Relaxed structures: amorphous Ta37La36Hf27 oxide

A learned potential made each cell by melting and quenching, and DFT then relaxed it at 0 K.

A cell of the glass, with its volume free (Hf9La12O66Ta12), relaxed in r2SCAN+rVV10:
99
Lattice="11.2393 0 0 0 11.2393 0 0 0 11.2393" pbc="T T T"
La 2.313 7.237 0.171
O 7.128 9.887 0.311
O 0.803 1.279 0.707
La 2.121 3.395 0.831
O 3.7 10.03 0.767
O 5.411 0.69 0.989
Hf 5.341 2.737 1.048
O 0.643 8.815 0.991
Ta 5.73 5.85 1.156
O 9.644 2.349 1.329
O 1.511 5.474 1.675
O 9.415 7.663 1.66
La 7.748 0.337 1.843
O 4.556 4.601 1.843
O 7.582 5.664 1.884
O 9.853 10.331 1.892
O 6.998 2.643 2.057
O 3.805 2.148 2.341
O 5.791 7.463 2.36
Hf 4.005 11.184 2.408
Ta 10.803 8.764 2.647
La 11.185 0.973 2.953
Hf 7.876 7.443 3.077
O 3.443 9.243 3.211
O 1.43 3.291 3.255
O 10.209 5.032 3.271
O 5.693 10.718 3.349
O 2.266 0.472 3.383
Ta 0.741 5.445 3.39
O 0.749 7.356 3.418
La 8.144 3.941 3.675
O 9.059 0.795 3.89
O 0.217 10.057 3.923
O 9.455 8.265 4.037
Ta 4.938 8.391 3.975
Ta 2.738 2.248 4.297
O 6.858 8.803 4.315
O 7.565 6.226 4.6
O 4.122 6.844 4.607
O 4.305 1.152 4.885
O 6.86 1.6 4.979
O 1.624 5.379 5.071
O 3.678 3.612 5.289
La 1.98 9.58 5.302
O 6.454 4.164 5.401
Hf 5.912 10.945 5.405
O 9.572 2.993 5.472
O 1.446 1.646 5.567
O 4.578 9.448 5.59
Ta 8.762 1.288 5.692
Hf 5.361 2.637 6.02
Ta 3.093 5.933 6.172
La 9.181 8.872 6.194
O 7.776 10.816 6.319
Ta 6.878 5.791 6.431
O 0.101 8.534 6.552
O 10.254 0.682 6.825
O 8.568 5.124 6.773
O 2.55 7.604 6.778
O 4.904 5.743 6.863
O 7.155 7.699 6.886
O 5.301 0.732 7.157
O 7.949 2.212 7.299
O 1.581 10.685 7.44
Ta 0.96 1.224 7.501
Hf 9.483 3.582 7.638
O 0.232 3.244 7.697
O 2.459 5.049 7.739
O 5.212 3.135 7.965
O 2.704 1.88 8.099
Hf 1.093 8.341 8.32
O 6.755 5.855 8.536
O 8.428 9.126 8.671
La 8.107 0.401 8.777
Ta 4.468 1.474 8.828
O 9.993 5.083 8.935
Ta 7.079 7.788 8.898
Hf 0.842 4.774 9.075
La 4.546 4.965 9.216
O 0.314 1.132 9.325
O 0.678 6.744 9.427
O 5.634 8.826 9.363
O 11.188 9.501 9.425
O 9.102 2.698 9.603
O 3.742 11.146 9.602
O 2.551 8.657 9.666
O 6.114 0.743 9.753
O 2.453 4.971 10.382
O 4.219 2.667 10.478
O 7.967 7.134 10.468
La 1.653 10.645 10.564
O 0.137 3.669 10.715
O 9.349 0.286 10.771
Hf 5.312 10.319 10.773
Ta 10.413 1.894 10.899
La 8.742 4.934 10.857
La 9.487 9.046 10.954
O 6.315 4.418 11.149
O 4.727 6.687 11.073

A cell of the glass, with its volume free (Hf9La12O66Ta12), relaxed in r2SCAN+rVV10:
99
Lattice="11.2224 0 0 0 11.2224 0 0 0 11.2224" pbc="T T T"
La 6.869 1.774 0.202
O 5.96 7.893 0.223
Ta 1.052 10.824 0.613
O 3.635 4.496 0.796
O 1.197 5.874 0.799
Hf 3.341 2.52 1.026
O 9.803 5.328 1.03
La 10.864 2.942 1.135
O 6.843 4.949 1.08
O 8.216 0.044 1.237
O 8.916 8.621 1.468
O 1.717 1.218 1.673
La 4.809 6.439 1.661
O 5.247 2.01 1.803
La 11.031 7.409 1.837
O 8.336 2.47 2.047
O 3.165 8.065 2.031
O 1.071 9.781 2.323
O 4.197 10.624 2.733
Ta 8.722 0.753 2.944
O 10.612 1.153 2.894
O 6.269 8.151 2.995
O 3.291 2.281 3.245
Ta 8.088 8.625 3.172
Ta 2.768 9.456 3.181
O 0.824 3.541 3.304
La 7.38 4.102 3.307
Ta 4.929 1.066 3.472
O 6.724 0.443 3.553
O 9.365 7.252 3.582
Hf 1.325 1.495 3.84
O 8.844 10.234 3.838
O 5.04 5.63 3.856
O 0.873 6.559 3.901
O 9.683 4.927 4.118
O 5.81 2.72 4.332
O 2.234 11.022 4.447
O 8.612 1.974 4.604
Ta 0.31 4.844 4.58
O 2.932 8.428 4.766
O 7.69 7.911 5.133
La 4.099 3.958 5.236
La 5.325 7.583 5.247
O 4.518 0.697 5.382
Ta 8.874 6.409 5.404
O 7.611 4.964 5.519
O 0.154 0.745 5.566
O 2.198 2.274 5.597
O 0.05 8.926 5.591
O 1.871 5.203 5.86
Hf 1.514 7.331 5.917
O 11.035 3.608 6.026
La 6.791 1.158 6.058
Hf 9.907 1.971 6.123
O 10.684 6.318 6.118
Hf 2.714 0.422 6.421
O 6.269 9.881 6.442
O 9.16 0.145 6.727
O 5.455 5.76 6.791
Ta 10.748 10.214 6.812
O 5.605 3.225 7.01
O 3.315 7.218 6.97
O 8.238 2.856 7.169
O 8.282 6.566 7.28
Hf 7.113 4.716 7.56
O 3.744 10.213 7.636
O 1.205 10.698 7.588
La 1.404 3.394 7.789
O 1.006 7.724 7.834
O 3.124 1.748 7.926
Ta 5.597 10.069 8.091
O 10.556 2.208 8.253
O 10.063 9.293 8.316
O 5.76 0.701 8.36
Hf 4.268 6.229 8.374
La 10.291 6.753 8.531
O 5.074 8.197 8.726
Hf 4.77 2.549 8.766
O 3.577 4.334 8.814
Ta 8.868 2.589 9.027
O 8.823 4.686 8.954
La 2.303 9.003 9.162
O 0.829 5.147 9.297
O 6.232 5.898 9.255
O 6.766 3.181 9.359
O 7.105 9.541 9.355
O 8.33 0.91 9.622
Ta 6.716 7.704 9.857
O 3.175 6.697 10.101
O 8.514 7.134 10.278
La 9.25 10.091 10.572
O 4.444 2.001 10.664
Ta 2.155 5.113 10.703
O 2.499 10.76 10.731
O 9.025 3.151 10.894
O 1.7 3.184 11.021
Hf 8.339 5.125 11.037
O 0.272 9.17 11.069
O 10.85 0.625 11.193

A cell of the glass, with its volume free (Hf9La12O66Ta12), relaxed in r2SCAN+rVV10:
99
Lattice="11.0896 0 0 0 11.0896 0 0 0 11.0896" pbc="T T T"
O 4.484 9.143 0.026
Ta 7.796 1.076 0.17
O 10.917 4.519 0.232
O 0.16 1.499 0.28
O 3.2 0.518 0.447
La 4.33 6.478 0.571
Hf 10.363 10.303 0.567
O 4.836 4.249 0.708
O 1.776 6.45 0.761
La 8.816 6.64 0.778
O 0.539 8.62 0.812
Ta 4.94 10.753 0.835
O 2.384 3.003 0.929
O 8.981 8.993 1.134
O 6.864 10.572 1.064
O 7.544 2.649 1.353
O 9.001 0.514 1.582
Hf 1.645 1.235 1.775
O 4.918 2.039 1.869
Ta 6.076 3.674 2.121
O 7.27 5.236 2.149
O 0.408 10.776 2.19
La 1.028 4.553 2.306
O 5.057 7.679 2.349
O 10.647 6.483 2.444
Ta 1.187 7.704 2.378
O 2.598 8.91 2.709
O 4.715 10.516 2.673
O 0.314 2.451 2.779
Hf 7.881 9.648 2.808
O 8.066 7.508 2.865
O 4.955 5.095 3.148
O 2.436 6.278 3.279
La 8.971 2.026 3.508
Hf 6.363 6.628 3.505
O 2.255 0.983 3.711
O 7.37 0.309 3.827
O 6.458 3.08 3.888
Hf 4.298 8.924 3.917
O 2.798 3.634 3.957
O 0.564 8.033 4.24
O 9.347 9.597 4.153
La 4.66 1.415 4.292
O 6.47 8.709 4.253
Ta 3.58 5.273 4.591
La 9.518 7.167 4.648
La 0.55 10.381 4.618
Hf 1.202 2.535 4.757
O 0.128 4.209 4.785
O 4.673 7.04 5.014
O 10.713 1.368 5.144
O 7.086 5.911 5.306
O 4.866 10.426 5.267
O 8.604 3.356 5.36
O 2.753 9.209 5.475
O 4.71 4.172 5.786
Hf 6.732 3.556 5.953
La 7.309 10.568 6.001
O 2.454 5.59 6.109
O 6.208 1.707 6.216
O 3.093 0.792 6.407
O 8.122 8.177 6.515
Hf 6.295 7.299 6.656
La 1.417 7.553 6.665
O 1.607 2.773 6.785
La 10.196 3.754 6.883
O 10.256 6.229 6.872
Ta 3.82 9.989 6.943
O 10.464 8.847 7.131
O 5.568 9.14 7.255
O 0.825 10.783 7.305
O 8.996 0.296 7.37
O 7.575 4.053 7.81
Ta 1.914 1.193 7.937
La 3.296 4.275 7.888
O 5.209 5.956 7.89
O 3.103 8.48 7.913
Ta 9.322 7.425 8.122
O 7.529 6.683 8.267
Ta 10.214 10.462 8.365
O 0.006 1.74 8.632
O 3.231 10.907 8.624
O 0.556 4.289 8.961
Ta 6.456 5.056 9.002
O 0.882 7.45 9.068
O 2.784 2.315 9.278
O 9.283 8.95 9.263
O 5.158 3.694 9.371
O 2.743 5.643 9.697
O 9.845 6.294 9.682
O 0.419 10.439 9.912
La 2.313 9.182 10.043
O 8.978 0.127 10.13
Ta 0.868 5.86 10.08
Ta 10.723 2.843 10.224
O 8.895 2.692 10.266
O 6.631 5.953 10.64
O 5.8 1.127 10.693
Hf 4.054 2.543 10.965

A cell of the glass, with its volume free (Hf9La11O67Ta13), relaxed in r2SCAN+rVV10:
100
Lattice="11.2004 0 0 0 11.2004 0 0 0 11.2004" pbc="T T T"
O 2.847 5.088 0.12
O 4.766 7.014 0.182
O 10.38 5.167 0.534
Ta 0.105 6.913 0.533
O 10.184 8.382 0.587
Ta 9.85 0.658 0.755
O 6.338 1.722 0.985
O 9.306 2.396 1.242
La 2.399 9.899 1.328
O 3.789 2.68 1.41
Hf 7.446 3.279 1.372
O 4.472 11.033 1.36
O 6.962 8.782 1.459
O 0.955 3.182 1.736
O 8.648 10.809 1.731
O 6.487 5.108 1.818
O 0.091 11.181 1.787
La 4.148 5.498 1.995
O 0.287 6.734 2.362
La 6.446 11.027 2.614
O 3.387 7.9 2.672
Hf 2.492 2.57 2.919
La 10.616 4.451 2.924
La 9.391 8.759 2.856
O 2.212 0.563 3.127
O 8.765 6.478 3.166
O 8.149 3.778 3.354
O 2.598 4.668 3.591
Ta 7.109 5.708 3.575
O 5.868 7.119 3.633
Hf 0.221 0.539 3.797
O 9.536 1.224 4.041
O 5.485 4.435 4.102
O 0.704 2.631 4.212
O 10.992 9.821 4.181
O 5.043 9.978 4.239
O 6.604 1.77 4.349
Ta 4.166 8.318 4.305
O 3.826 2.257 4.518
O 7.867 9.746 4.466
Hf 8.462 2.417 5.096
O 2.665 9.163 5.094
Ta 5.393 2.978 5.313
O 9.859 4.02 5.28
Hf 2.933 5.274 5.444
O 7.569 5.575 5.517
La 3.521 0.114 5.647
O 4.194 6.897 5.622
O 1.004 0.656 5.756
O 1.537 6.502 6.204
Hf 0.4 2.63 6.288
Ta 7.64 9.78 6.316
O 2.014 3.806 6.404
La 0.529 9.57 6.36
O 4.525 4.439 6.481
Ta 9.228 5.416 6.539
O 6.956 2.991 6.609
O 10.107 7.031 6.564
O 9.702 1.968 6.811
O 4.689 1.849 6.938
O 7.04 8.144 6.915
O 7.038 0.261 6.954
O 9.321 9.715 7.065
O 4.9 9.825 7.068
La 5.918 6.261 7.318
O 10.822 4.719 7.472
Ta 0.582 6.415 7.839
O 2.668 10.793 7.981
O 8.192 5.359 8.115
Ta 6.355 1.674 8.217
O 0.959 2.137 8.241
O 0.688 8.25 8.233
La 3.383 3.383 8.349
O 11.164 11.018 8.382
Hf 9.967 1.58 8.841
Ta 4.355 9.9 8.811
O 1.934 5.562 8.905
O 7.985 1.916 8.982
O 4.552 5.505 9.063
O 3.582 8.13 9.057
O 5.484 0.256 9.323
Ta 1.553 0.289 9.501
O 5.312 2.691 9.502
La 10.026 9.151 9.453
O 10.07 3.464 9.592
O 10.635 6.565 9.646
O 5.952 8.988 9.789
Hf 9.04 5.128 9.995
Ta 3.312 6.499 10.068
O 2.716 1.87 10.162
O 9.216 0.048 10.251
O 7.924 6.963 10.438
O 3.288 10.71 10.41
O 0.109 1.365 10.59
O 0.877 10.113 10.602
La 0.955 3.549 10.739
O 7.64 4.159 10.892
Hf 4.524 1.327 11.177
O 1.825 7.511 11.185
Ta 6.476 7.872 11.154

A cell of the glass, with its volume free (Hf9La12O66Ta12), relaxed in r2SCAN+rVV10:
99
Lattice="11.1675 0 0 0 11.1675 0 0 0 11.1675" pbc="T T T"
O 8.89 7.118 0.129
O 4.962 4.156 0.157
O 5.707 10.656 0.154
Hf 1.987 5.659 0.349
O 11.05 5.73 0.339
O 3.713 6.781 0.331
Ta 10.752 7.68 0.429
Ta 1.569 10.943 0.352
O 10.19 2.656 0.617
La 8.936 4.634 0.558
Ta 9.458 0.698 0.692
Ta 5.397 5.876 0.828
O 0.629 9.303 0.984
O 1.967 3.866 1.228
O 9.118 10.067 1.226
O 3.254 10.478 1.161
O 7.133 5.661 1.574
O 0.352 0.54 1.727
O 5.704 1.556 2.117
La 7.741 7.971 2.086
O 5.422 8.856 2.062
Ta 5.122 10.766 2.051
O 1.717 6.745 2.232
O 10.238 7.691 2.327
O 8.892 1.243 2.543
O 4.642 5.851 2.56
La 0.352 2.696 2.805
La 3.76 3.598 2.921
O 10.215 4.879 2.886
La 10.718 9.884 3.124
O 7.733 3.547 3.222
O 2.621 1.703 3.263
La 3.528 7.937 3.301
O 6.692 10.843 3.348
Ta 7.19 1.75 3.364
O 4.113 10.533 3.636
Hf 0.653 5.997 3.747
O 1.656 4.363 3.9
O 8.403 9.157 4.105
O 1.752 9.688 4.197
O 8.033 6.514 4.329
Hf 8.909 4.663 4.441
Hf 2.706 0.327 4.696
O 5.764 2.448 4.65
O 10.285 3.094 4.881
O 7.97 1.048 5.114
O 1.938 6.976 5.082
O 10.817 8.53 5.085
O 0.77 0.997 5.156
Ta 7.408 10.446 5.2
O 10.376 5.979 5.351
O 4.003 4.455 5.501
Hf 9.079 7.738 5.54
O 4.499 7.898 5.502
Hf 1.451 8.726 5.966
O 3.616 1.523 6.095
O 5.774 10.281 6.054
Ta 4.812 2.998 6.212
Ta 0.118 2.337 6.361
O 8.668 4.36 6.517
O 2.985 10.2 6.456
O 8.447 9.561 6.569
O 0.722 4.09 6.936
Ta 4.571 8.994 6.96
O 9.725 1.887 7.322
O 6.251 3.451 7.442
Hf 10.361 5.45 7.387
O 8.991 6.967 7.417
La 2.812 5.544 7.489
O 0.364 9.659 7.46
O 0.657 6.814 7.728
O 2.894 8.127 7.867
O 1.027 1.631 7.961
O 3.839 3.251 8.023
Hf 8.208 3.16 8.052
O 5.619 8.083 8.215
O 7.52 1.216 8.328
La 9.667 10.821 8.374
La 3.124 0.834 8.477
O 4.978 10.514 8.694
Hf 1.017 8.438 8.941
O 9.781 4.26 8.977
O 4.754 5.52 8.972
La 7.749 7.703 9.243
Ta 5.32 3.808 9.358
O 7.666 9.96 9.396
Ta 6.451 0.299 9.655
O 5.192 1.822 9.719
O 7.229 4.038 9.706
O 1.968 4.839 9.667
O 10.35 8.606 9.812
O 2.103 10.007 9.841
La 0.632 2.996 9.981
O 10.761 0.331 10.429
La 4.317 8.753 10.404
O 1.379 7.461 10.631
O 2.172 1.371 10.678
O 7.917 1.087 10.908
O 6.17 7.394 11.032

A cell of the glass, with its volume free (Hf9La12O66Ta12), relaxed in r2SCAN+rVV10:
99
Lattice="11.1641 0 0 0 11.1641 0 0 0 11.1641" pbc="T T T"
La 2.409 0.986 0.112
O 8.425 8.012 0.224
La 9.251 0.641 0.301
Ta 5.945 0.005 0.401
O 9.595 5.236 0.666
O 3.681 6.073 0.982
O 5.193 9.02 0.972
O 1.685 10.142 1.022
O 5.481 3.552 1.09
Hf 2.265 4.395 1.058
O 6.271 6.466 1.095
O 7.399 10.461 1.285
O 4.494 0.67 1.355
O 2.919 2.636 1.667
O 1.012 5.97 1.69
La 10.015 7.297 1.863
O 9.755 2.213 2.147
La 7.608 4.113 2.07
Hf 4.911 7.442 2.188
O 2.878 8.22 2.252
O 9.937 10.655 2.263
O 1.284 0.773 2.738
Hf 4.709 2.373 2.678
Ta 1.655 9.86 2.922
O 2.729 4.705 3.107
O 8.392 5.925 3.238
Ta 2.131 6.549 3.249
Ta 10.595 0.97 3.271
O 0.679 8.137 3.263
O 6.107 1.124 3.592
O 5.824 3.839 3.573
O 6.321 8.062 3.601
La 7.627 10.263 3.625
O 4.015 6.805 3.928
O 3.108 10.23 4.044
O 9.057 8.372 4.089
O 8.961 0.821 4.447
O 0.422 10.395 4.42
O 3.913 2.146 4.592
Ta 7.673 7.007 4.642
O 11.073 1.889 5.009
O 1.562 6.341 4.986
La 4.328 4.668 5.154
La 2.012 0.868 5.445
O 6.523 5.746 5.468
Hf 5.606 1.312 5.646
La 4.413 8.778 5.576
O 6.299 10.55 5.581
La 11.06 8.341 5.653
Ta 9.341 1.868 6.048
O 9.774 3.786 6.077
O 9.087 6.556 6.071
O 7.483 2.182 6.189
O 7.139 8.246 6.189
O 2.197 8.346 6.529
O 3.919 0.183 6.719
O 4.233 6.653 6.741
O 8.996 10.995 6.868
O 4.934 2.809 6.988
O 2.734 4.594 7.164
Ta 9.845 5.278 7.218
O 0.321 6.272 7.157
O 0.858 10.963 7.209
Ta 2.308 6.566 7.262
Hf 7.21 9.853 7.411
La 6.414 6.418 7.783
O 5.202 9.237 7.752
O 6.299 0.463 7.897
O 10.114 1.775 7.865
O 10.443 8.967 7.953
O 8.186 4.525 8.11
Ta 10.492 10.915 8.202
O 1.802 2.36 8.54
Hf 3.616 3.377 8.494
Ta 4.427 10.872 8.518
La 6.857 2.594 8.724
O 10.78 4.352 8.816
O 7.516 8.375 8.898
O 5.345 4.406 8.966
O 9.4 6.387 9.06
O 2.365 6.839 9.057
O 4.33 1.481 9.428
Ta 0.181 2.641 9.428
O 3.064 10.214 9.637
O 9.131 10.355 9.627
Hf 9.585 8.3 9.712
O 0.081 0.687 9.891
O 5.378 6.9 9.87
O 5.823 10.145 9.99
Ta 9.077 4.737 10.142
O 9.364 2.804 10.23
O 3.305 4.147 10.438
O 7.287 4.572 10.654
Hf 6.525 8.194 10.776
O 6.987 1.414 10.928
Hf 5.16 5.078 10.941
O 11.118 8.143 10.948
La 2.311 8.2 10.922
O 0.892 3.13 11.105
